Relaxed structures from a DFT study of Sn on In's site at the antiphase boundary on (110) in InP (F-43m)

They can include metastable forms and reference structures, such as a clean host or a free molecule. Learned potentials proposed many of the starting structures, and made any amorphous part.

A guest at one site (In95P96Sn, charge +1), relaxed in r2SCAN:
192
Lattice="0 11.8138 0 -12.5304 0 0 0 0 33.4291" pbc="T T T"
P -8.355 4.768 0.996
P -4.174 4.768 0.996
P 0.001 4.766 0.994
P -8.349 10.667 0.99
P -4.18 10.667 0.99
P 0.001 10.668 1.014
In -10.441 3.293 1.055
In -6.264 3.295 1.062
In -2.088 3.293 1.055
In -10.438 9.196 1.063
In -6.264 9.187 1.064
In -2.091 9.196 1.063
In -8.344 0.335 3.055
In -4.184 0.335 3.055
In 0.001 0.36 3.064
In -8.358 6.243 3.071
In -4.17 6.242 3.071
In 0.001 6.249 3.06
P -10.434 1.808 3.158
P -6.264 1.815 3.163
P -2.094 1.808 3.158
P -10.446 7.728 3.173
P -6.264 7.709 3.169
P -2.082 7.728 3.173
P 0.001 4.78 5.145
P -8.345 10.682 5.14
P -4.184 10.682 5.14
In -10.452 3.309 5.228
In -2.077 3.309 5.228
P -8.358 4.764 5.153
P -4.17 4.764 5.153
P 0 10.693 5.179
In -6.264 3.303 5.252
In -10.415 9.205 5.267
In -6.265 9.199 5.255
In -2.114 9.205 5.268
In -8.331 0.162 7.33
In -4.198 0.162 7.33
P -10.45 1.715 7.347
P -2.079 1.714 7.347
In -8.352 6.09 7.331
In -4.178 6.09 7.33
In 0.001 6.091 7.33
P -10.443 7.632 7.346
P -6.265 7.63 7.349
P -2.086 7.632 7.346
Sn 0.001 0.172 7.36
P -6.264 1.735 7.35
P -10.457 2.684 9.345
P -6.265 2.698 9.348
P -2.073 2.685 9.345
P -10.427 8.61 9.335
P -6.265 8.596 9.345
P -2.102 8.61 9.335
In -8.355 4.233 9.358
In -4.176 4.233 9.358
In 0 4.249 9.368
In -8.335 10.15 9.381
In -4.194 10.15 9.381
In 0.001 10.083 9.467
In -6.265 1.13 11.446
In -10.442 7.03 11.448
In -6.265 7.02 11.439
In -2.087 7.03 11.448
In -10.422 1.129 11.453
In -2.108 1.129 11.453
P -8.36 5.557 11.538
P -4.17 5.558 11.538
P 0 5.565 11.547
P -8.347 11.468 11.556
P -4.183 11.468 11.556
P 0 11.497 11.559
P -10.441 2.624 13.532
P -6.265 2.626 13.529
P -2.089 2.623 13.532
P -10.441 8.528 13.528
P -6.265 8.517 13.525
P -2.089 8.528 13.529
In -8.353 4.098 13.632
In -4.176 4.098 13.632
In 0 4.095 13.633
In -8.348 9.995 13.638
In -4.182 9.995 13.638
In 0 9.995 13.636
In -10.439 1.143 15.634
In -6.265 1.147 15.632
In -2.09 1.143 15.634
In -6.265 7.049 15.634
In -10.442 7.05 15.634
In -2.087 7.05 15.634
P -8.354 5.577 15.702
P -4.176 5.577 15.702
P 0 5.576 15.702
P -8.351 11.483 15.703
P -4.179 11.483 15.703
P 0 11.484 15.697
P -10.442 2.623 17.715
P -6.265 2.625 17.716
P -2.088 2.623 17.715
P -10.441 8.532 17.715
P -6.265 8.531 17.716
P -2.088 8.532 17.715
In -8.354 4.097 17.798
In -4.176 4.097 17.798
In 0 4.097 17.799
In -8.352 10.005 17.8
In -4.177 10.005 17.8
In 0 10.005 17.796
In -10.442 1.141 19.796
In -6.265 1.142 19.796
In -2.088 1.141 19.796
In -10.442 7.049 19.795
In -6.265 7.048 19.795
In -2.088 7.049 19.795
P -8.354 5.576 19.888
P -4.176 5.576 19.888
P 0 5.575 19.888
P -8.353 11.483 19.889
P -4.177 11.483 19.889
P 0 11.482 19.887
P -10.442 2.615 21.867
P -6.265 2.616 21.867
P -2.088 2.615 21.867
P -10.442 8.522 21.867
P -6.265 8.522 21.867
P -2.088 8.523 21.867
In -8.354 4.08 21.985
In -4.176 4.08 21.985
In 0 4.08 21.985
In -8.353 9.987 21.985
In -4.177 9.987 21.985
In 0 9.987 21.985
In -10.442 1.288 24.047
In -6.265 1.289 24.047
In -2.088 1.288 24.047
In -10.442 7.196 24.047
In -6.265 7.195 24.047
In -2.088 7.195 24.047
P -8.353 5.66 24.067
P -4.176 5.66 24.067
P 0 5.66 24.067
P -8.353 11.566 24.067
P -4.176 11.566 24.067
P 0 11.566 24.069
In -10.442 3.144 26.076
In -6.265 3.145 26.076
In -2.088 3.144 26.077
P -8.353 4.681 26.058
P -4.176 4.681 26.058
P 0.001 4.681 26.058
In -10.441 9.051 26.077
In -6.265 9.051 26.076
In -2.088 9.051 26.077
P -8.353 10.587 26.058
P -4.176 10.587 26.058
P 0.001 10.587 26.06
In -8.352 0.354 28.138
In -4.177 0.354 28.138
In 0.001 0.352 28.143
In -8.354 6.261 28.139
In -4.176 6.261 28.139
In 0.001 6.261 28.139
P -10.442 1.817 28.258
P -6.265 1.819 28.258
P -2.088 1.817 28.258
P -10.442 7.726 28.259
P -6.265 7.724 28.258
P -2.087 7.726 28.259
P -8.354 4.765 30.237
P -4.175 4.765 30.237
P 0.001 4.764 30.237
P -8.352 10.672 30.236
P -4.177 10.672 30.236
P 0.001 10.673 30.245
In -10.442 3.291 30.328
In -6.265 3.293 30.328
In -2.087 3.291 30.328
In -10.441 9.2 30.33
In -6.265 9.198 30.328
In -2.088 9.2 30.33
In -8.35 0.336 32.324
In -4.179 0.336 32.324
In 0.001 0.335 32.338
In -8.354 6.243 32.325
In -4.175 6.243 32.325
In 0.001 6.244 32.324
P -10.441 1.807 32.409
P -6.265 1.813 32.41
P -2.088 1.807 32.409
P -10.442 7.717 32.411
P -6.265 7.714 32.408
P -2.087 7.717 32.411

A guest at one site (In95P96Sn, charge +1), relaxed in r2SCAN:
192
Lattice="0 11.8138 0 -12.5304 0 0 0 0 33.4291" pbc="T T T"
P -8.347 4.761 0.987
P -4.177 4.763 0.989
P -0.006 4.761 0.987
P -12.527 10.678 1.004
P -8.357 10.678 1.004
P -4.177 10.658 0.999
In -10.442 3.311 1.05
In -6.258 3.284 1.058
In -2.095 3.284 1.058
In -10.442 9.199 1.065
In -6.271 9.189 1.075
In -2.082 9.189 1.075
In -12.517 6.248 3.044
In -8.367 6.248 3.044
In -8.325 0.328 3.085
In -4.177 0.323 3.069
In -0.028 0.328 3.085
In -4.177 6.234 3.063
P -10.442 1.82 3.183
P -6.256 1.815 3.166
P -2.097 1.815 3.166
P -10.442 7.725 3.172
P -6.269 7.703 3.178
P -2.084 7.703 3.178
P -12.517 4.762 5.15
P -8.366 4.762 5.15
P -4.176 4.777 5.154
P -8.35 10.672 5.154
P -4.177 10.674 5.15
P -0.004 10.672 5.154
Sn -10.442 3.298 5.264
In -6.246 3.277 5.27
In -2.107 3.277 5.27
In -10.442 9.213 5.268
In -6.26 9.202 5.264
In -2.094 9.202 5.264
In -8.324 0.174 7.334
In -4.177 0.172 7.34
In -0.03 0.174 7.334
P -10.442 1.712 7.342
In -4.177 6.09 7.346
P -6.267 7.627 7.345
P -2.086 7.627 7.345
P -6.257 1.726 7.361
P -2.097 1.726 7.361
In -12.521 6.098 7.364
In -8.362 6.098 7.364
P -10.442 7.64 7.352
P -10.442 2.712 9.325
P -10.442 8.608 9.349
P -6.273 8.606 9.338
P -2.081 8.606 9.338
P -6.26 2.7 9.353
P -2.094 2.7 9.353
In -8.34 4.236 9.384
In -4.177 4.244 9.38
In -0.014 4.236 9.384
In -12.524 10.146 9.385
In -8.36 10.146 9.385
In -4.177 10.137 9.373
In -10.442 1.121 11.44
In -6.259 1.124 11.447
In -2.094 1.124 11.447
In -10.442 7.032 11.446
In -6.266 7.037 11.441
In -2.087 7.037 11.441
P -4.177 11.466 11.547
P -8.354 5.567 11.55
P -4.177 5.573 11.551
P 0 5.567 11.55
P -8.352 11.477 11.55
P -0.002 11.477 11.55
P -10.442 2.625 13.52
P -6.263 2.623 13.529
P -2.091 2.623 13.529
P -10.442 8.529 13.529
P -6.267 8.53 13.528
P -2.087 8.53 13.528
In -8.351 4.095 13.632
In -4.177 4.099 13.633
In -0.002 4.095 13.632
In -8.355 10.002 13.634
In -4.177 10.001 13.634
In 0.001 10.002 13.634
In -10.442 1.146 15.626
In -6.264 1.146 15.631
In -2.09 1.146 15.631
In -10.442 7.052 15.631
In -6.266 7.053 15.63
In -2.088 7.053 15.63
P -8.354 5.578 15.701
P -4.177 5.58 15.703
P 0 5.578 15.701
P -8.354 11.487 15.701
P -4.177 11.485 15.702
P 0 11.487 15.701
P -10.442 2.625 17.712
P -6.265 2.626 17.715
P -2.089 2.626 17.715
P -10.442 8.533 17.715
P -6.266 8.533 17.715
P -2.088 8.533 17.715
In -8.353 4.099 17.796
In -4.177 4.1 17.797
In 0 4.099 17.796
In -8.354 10.007 17.796
In -4.177 10.006 17.797
In 0 10.007 17.796
In -10.442 1.143 19.792
In -6.265 1.143 19.793
In -2.089 1.143 19.793
In -10.442 7.05 19.793
In -6.266 7.05 19.793
In -2.088 7.05 19.793
P -8.354 5.577 19.888
P -4.177 5.578 19.888
P 0 5.577 19.888
P -8.354 11.484 19.888
P -4.177 11.483 19.888
P 0 11.484 19.888
P -10.442 2.616 21.867
P -6.265 2.616 21.867
P -2.089 2.616 21.867
P -10.442 8.523 21.867
P -6.266 8.523 21.867
P -2.088 8.523 21.867
In -8.353 4.08 21.982
In -4.177 4.081 21.982
In 0 4.08 21.982
In -8.354 9.988 21.982
In -4.177 9.987 21.982
In 0 9.988 21.982
In -10.442 1.288 24.046
In -6.265 1.287 24.045
In -2.089 1.287 24.045
In -10.442 7.195 24.045
In -6.266 7.195 24.045
In -2.088 7.195 24.045
P -8.354 5.659 24.068
P -4.177 5.66 24.067
P 0 5.659 24.068
P -8.354 11.566 24.068
P -4.177 11.565 24.068
P 0 11.566 24.068
In -10.442 3.143 26.078
In -6.264 3.143 26.074
In -2.089 3.143 26.074
P -8.354 4.679 26.058
P -4.177 4.68 26.058
P 0 4.679 26.058
In -10.442 9.05 26.075
In -6.265 9.05 26.076
In -2.088 9.05 26.076
P -8.354 10.587 26.059
P -4.177 10.586 26.058
P 0 10.587 26.059
In -8.353 0.353 28.138
In -4.177 0.353 28.137
In -0.001 0.353 28.138
In -8.354 6.259 28.137
In -4.177 6.261 28.137
In 0.001 6.259 28.137
P -10.442 1.817 28.263
P -6.265 1.818 28.258
P -2.089 1.818 28.258
P -10.442 7.724 28.259
P -6.266 7.724 28.259
P -2.087 7.724 28.259
P -8.353 4.762 30.237
P -4.177 4.767 30.238
P 0 4.762 30.237
P -8.354 10.672 30.239
P -4.177 10.669 30.236
P 0.001 10.672 30.239
In -10.442 3.29 30.335
In -6.263 3.291 30.328
In -2.091 3.291 30.328
In -10.442 9.198 30.327
In -6.265 9.198 30.328
In -2.088 9.198 30.328
In -8.349 0.333 32.327
In -4.177 0.324 32.328
In -0.004 0.333 32.327
In -8.353 6.246 32.318
In -4.177 6.246 32.325
In 0 6.246 32.318
P -10.442 1.803 32.422
P -6.262 1.804 32.409
P -2.092 1.804 32.409
P -10.442 7.719 32.412
P -6.267 7.719 32.414
P -2.086 7.719 32.414

A guest at one site (In95P96Sn, charge +1), relaxed in r2SCAN:
192
Lattice="0 11.8138 0 -12.5304 0 0 0 0 33.4291" pbc="T T T"
In -10.451 3.29 1.044
In -2.078 3.29 1.044
P -8.357 4.752 1.002
P -4.172 4.752 1.002
P 0 4.768 0.996
P -8.345 10.668 0.987
P -4.184 10.667 0.987
P 0 10.68 1.011
In -6.265 3.279 1.064
In -10.416 9.182 1.085
In -6.265 9.175 1.071
In -2.114 9.182 1.085
In -8.334 0.305 3.071
In -4.196 0.304 3.071
Sn 0.001 0.329 3.083
In -8.351 6.232 3.077
In -4.179 6.232 3.077
In 0.001 6.24 3.075
P -10.454 1.798 3.171
P -6.265 1.813 3.171
P -2.076 1.798 3.172
P -10.441 7.711 3.177
P -6.265 7.71 3.176
P -2.089 7.711 3.177
P -8.359 4.753 5.146
P -4.17 4.753 5.146
P 0.001 10.689 5.149
P 0 4.776 5.154
P -8.345 10.683 5.162
P -4.185 10.683 5.162
In -10.456 3.306 5.303
In -6.265 3.295 5.278
In -2.074 3.306 5.303
In -10.413 9.203 5.265
In -6.265 9.198 5.274
In -2.116 9.203 5.265
In -8.358 6.086 7.334
In -4.171 6.087 7.335
In 0.001 6.094 7.348
P -10.446 7.637 7.348
P -6.265 7.622 7.349
P -2.083 7.637 7.348
In -8.345 0.185 7.355
In -4.185 0.185 7.355
In 0 0.203 7.357
P -10.436 1.722 7.366
P -6.265 1.73 7.361
P -2.093 1.722 7.366
P -10.438 8.608 9.342
P -6.265 8.599 9.342
P -2.092 8.608 9.342
P -10.442 2.706 9.353
P -6.265 2.71 9.35
P -2.087 2.706 9.353
In -8.354 4.244 9.379
In -4.175 4.244 9.379
In 0.001 4.242 9.382
In -8.348 10.141 9.38
In -4.182 10.141 9.38
In 0 10.129 9.37
In -10.439 1.126 11.444
In -6.265 1.13 11.443
In -2.09 1.125 11.444
In -10.441 7.034 11.444
In -6.265 7.033 11.444
In -2.088 7.034 11.444
P -8.351 11.475 11.549
P -4.178 11.474 11.549
P 0.001 11.475 11.534
P -8.354 5.57 11.551
P -4.176 5.57 11.551
P 0 5.571 11.552
P -10.442 2.623 13.528
P -6.265 2.625 13.529
P -2.088 2.623 13.528
P -10.441 8.534 13.526
P -6.265 8.531 13.528
P -2.088 8.534 13.526
In -8.354 4.096 13.631
In -4.176 4.096 13.631
In 0 4.096 13.631
In -8.352 10.005 13.631
In -4.177 10.005 13.631
In 0 10.005 13.622
In -10.442 1.147 15.628
In -6.265 1.148 15.629
In -2.088 1.147 15.628
In -10.442 7.055 15.627
In -6.265 7.053 15.628
In -2.087 7.055 15.627
P -8.354 5.58 15.7
P -4.176 5.58 15.7
P 0.001 5.58 15.701
P -8.353 11.487 15.701
P -4.177 11.487 15.702
P 0.001 11.486 15.695
P -10.442 2.627 17.714
P -6.265 2.628 17.714
P -2.088 2.627 17.714
P -10.442 8.534 17.713
P -6.265 8.533 17.714
P -2.088 8.534 17.713
In -8.354 4.101 17.793
In -4.176 4.101 17.793
In 0.001 4.101 17.793
In -8.353 10.007 17.793
In -4.177 10.007 17.793
In 0.001 10.008 17.79
In -10.442 1.144 19.79
In -6.265 1.144 19.79
In -2.088 1.144 19.79
In -10.442 7.051 19.79
In -6.265 7.05 19.79
In -2.088 7.051 19.79
P -8.354 5.578 19.887
P -4.176 5.578 19.887
P 0.001 5.578 19.887
P -8.353 11.485 19.887
P -4.176 11.485 19.887
P 0.001 11.485 19.885
P -10.442 2.617 21.866
P -6.265 2.618 21.865
P -2.088 2.617 21.866
P -10.442 8.524 21.866
P -6.265 8.523 21.865
P -2.088 8.524 21.866
In -8.353 4.082 21.978
In -4.176 4.082 21.978
In 0.001 4.082 21.979
In -8.353 9.988 21.978
In -4.177 9.988 21.978
In 0.001 9.989 21.979
In -10.441 1.287 24.041
In -6.265 1.288 24.041
In -2.088 1.287 24.041
In -10.442 7.195 24.042
In -6.265 7.194 24.041
In -2.088 7.195 24.042
P -8.354 5.659 24.067
P -4.176 5.659 24.067
P 0.001 5.66 24.067
P -8.353 11.566 24.066
P -4.177 11.566 24.066
P 0.001 11.566 24.069
In -10.442 3.143 26.071
In -6.265 3.144 26.071
In -2.088 3.143 26.071
P -8.354 4.68 26.057
P -4.176 4.68 26.057
P 0.001 4.68 26.057
In -10.441 9.05 26.072
In -6.265 9.05 26.071
In -2.089 9.05 26.072
P -8.353 10.588 26.056
P -4.177 10.588 26.056
P 0.001 10.586 26.06
In -8.35 0.354 28.133
In -4.179 0.354 28.133
In 0.001 0.352 28.14
In -8.354 6.261 28.134
In -4.176 6.261 28.134
In 0.001 6.261 28.133
P -10.441 1.816 28.256
P -6.265 1.822 28.258
P -2.088 1.816 28.256
P -10.442 7.726 28.258
P -6.265 7.723 28.255
P -2.087 7.726 28.258
P -8.355 4.77 30.239
P -4.175 4.77 30.239
P 0 4.768 30.236
P -8.35 10.668 30.232
P -4.18 10.668 30.232
P 0.001 10.669 30.248
In -10.44 3.296 30.319
In -6.265 3.297 30.326
In -2.089 3.296 30.319
In -10.438 9.198 30.327
In -6.265 9.189 30.328
In -2.092 9.198 30.327
In -8.345 0.33 32.316
In -4.184 0.33 32.316
In 0.001 0.359 32.312
In -8.359 6.237 32.334
In -4.17 6.238 32.334
In 0 6.243 32.324
P -10.434 1.807 32.402
P -6.265 1.81 32.406
P -2.095 1.807 32.403
P -10.447 7.725 32.418
P -6.265 7.706 32.414
P -2.082 7.725 32.418

A guest at one site (In95P96Sn, charge +1), relaxed in r2SCAN:
192
Lattice="0 11.8138 0 -12.5304 0 0 0 0 33.4291" pbc="T T T"
P -12.519 4.75 0.998
P -8.364 4.75 0.998
P -4.176 4.766 0.999
P -8.351 10.66 0.997
P -4.176 10.661 0.998
P -0.001 10.66 0.997
Sn -10.441 3.285 1.066
In -6.244 3.255 1.079
In -2.109 3.255 1.079
In -10.441 9.19 1.077
In -6.261 9.182 1.077
In -2.092 9.181 1.077
In -8.328 0.327 3.065
In -4.176 0.32 3.081
In -0.025 0.327 3.065
In -12.518 6.246 3.108
In -8.365 6.246 3.108
In -4.176 6.236 3.089
P -10.442 1.823 3.15
P -6.257 1.811 3.183
P -2.096 1.811 3.183
P -10.442 7.725 3.177
P -6.269 7.708 3.171
P -2.083 7.708 3.171
P -12.523 10.691 5.15
P -8.36 10.691 5.149
P -8.347 4.766 5.164
P -4.176 4.772 5.161
P -0.005 4.766 5.164
P -4.176 10.67 5.154
In -10.441 3.324 5.294
In -6.257 3.301 5.289
In -2.095 3.301 5.288
In -10.441 9.217 5.283
In -6.272 9.212 5.271
In -2.081 9.212 5.271
In -8.348 0.185 7.347
In -4.176 0.18 7.344
In -0.004 0.185 7.347
P -10.441 1.716 7.349
In -4.176 6.1 7.347
P -6.262 1.722 7.359
P -2.09 1.722 7.359
In -8.352 6.098 7.352
In -0.001 6.098 7.352
P -10.441 7.634 7.356
P -6.267 7.637 7.353
P -2.086 7.637 7.353
P -10.441 2.704 9.338
P -6.262 2.704 9.348
P -2.09 2.704 9.348
P -10.441 8.61 9.348
P -6.265 8.61 9.347
P -2.087 8.61 9.347
In -8.351 4.238 9.377
In -4.176 4.243 9.377
In -0.001 4.238 9.377
In -8.353 10.144 9.378
In -4.176 10.144 9.378
In 0.001 10.144 9.378
In -10.441 1.128 11.437
In -6.263 1.127 11.441
In -2.089 1.127 11.441
In -10.441 7.032 11.441
In -6.265 7.033 11.44
In -2.087 7.033 11.44
P -8.353 5.567 11.549
P 0.001 5.567 11.549
P -8.353 11.477 11.548
P -4.176 11.475 11.55
P 0.001 11.477 11.548
P -4.176 5.569 11.551
P -10.441 2.623 13.526
P -6.264 2.624 13.529
P -2.088 2.624 13.529
P -10.441 8.531 13.527
P -6.265 8.531 13.527
P -2.087 8.531 13.527
In -8.353 4.096 13.629
In -4.176 4.096 13.629
In 0.001 4.096 13.629
In -8.353 10.004 13.628
In -4.176 10.002 13.629
In 0.001 10.004 13.628
In -10.441 1.146 15.625
In -6.264 1.146 15.626
In -2.088 1.146 15.626
In -10.441 7.053 15.626
In -6.265 7.053 15.626
In -2.087 7.053 15.626
P -8.353 5.579 15.701
P -4.176 5.58 15.701
P 0.001 5.579 15.701
P -8.353 11.486 15.7
P -4.176 11.486 15.701
P 0.001 11.486 15.7
P -10.441 2.626 17.715
P -6.264 2.626 17.714
P -2.088 2.626 17.714
P -10.441 8.533 17.714
P -6.265 8.533 17.714
P -2.087 8.533 17.714
In -8.353 4.1 17.791
In -4.176 4.1 17.791
In 0.001 4.1 17.791
In -8.353 10.007 17.791
In -4.176 10.006 17.791
In 0.001 10.007 17.791
In -10.441 1.143 19.79
In -6.264 1.143 19.788
In -2.088 1.143 19.788
In -10.441 7.05 19.788
In -6.265 7.05 19.789
In -2.087 7.05 19.789
P -8.353 5.577 19.887
P -4.176 5.578 19.887
P 0.001 5.577 19.887
P -8.353 11.484 19.887
P -4.176 11.484 19.887
P 0.001 11.484 19.887
P -10.441 2.615 21.869
P -6.264 2.616 21.865
P -2.088 2.616 21.864
P -10.441 8.523 21.866
P -6.265 8.523 21.866
P -2.087 8.523 21.866
In -8.353 4.08 21.976
In -4.176 4.081 21.976
In 0 4.08 21.976
In -8.353 9.988 21.977
In -4.176 9.987 21.976
In 0.001 9.988 21.977
In -10.442 1.286 24.044
In -6.264 1.287 24.039
In -2.089 1.287 24.038
In -10.442 7.192 24.039
In -6.265 7.192 24.04
In -2.087 7.192 24.04
P -8.354 5.656 24.067
P -4.176 5.658 24.066
P 0.001 5.656 24.067
P -8.353 11.566 24.068
P -4.176 11.565 24.066
P 0 11.566 24.068
In -10.442 3.14 26.079
In -6.262 3.142 26.069
In -2.091 3.142 26.069
P -8.353 4.677 26.058
P -4.176 4.683 26.058
P 0 4.677 26.058
In -10.442 9.049 26.068
In -6.265 9.048 26.069
In -2.088 9.048 26.069
P -8.353 10.585 26.058
P -4.176 10.584 26.056
P 0.001 10.585 26.058
In -8.348 0.35 28.134
In -4.176 0.342 28.136
In -0.005 0.35 28.134
In -8.352 6.266 28.125
In -4.176 6.266 28.132
In 0 6.266 28.125
P -10.442 1.809 28.269
P -6.262 1.813 28.254
P -2.091 1.813 28.254
P -10.442 7.728 28.258
P -6.267 7.73 28.26
P -2.086 7.73 28.26
P -8.346 4.764 30.227
P -4.176 4.766 30.23
P -0.007 4.764 30.227
P -12.526 10.68 30.245
P -8.357 10.68 30.245
P -4.176 10.661 30.241
In -10.442 3.316 30.309
In -6.258 3.286 30.319
In -2.095 3.286 30.319
In -10.442 9.2 30.327
In -6.27 9.192 30.338
In -2.082 9.192 30.338
In -8.326 0.324 32.344
In -4.176 0.317 32.331
In -0.027 0.324 32.344
In -12.518 6.244 32.303
In -8.365 6.244 32.303
In -4.176 6.231 32.324
P -10.442 1.821 32.42
P -6.256 1.811 32.407
P -2.097 1.811 32.406
P -10.442 7.72 32.413
P -6.269 7.701 32.42
P -2.084 7.701 32.42
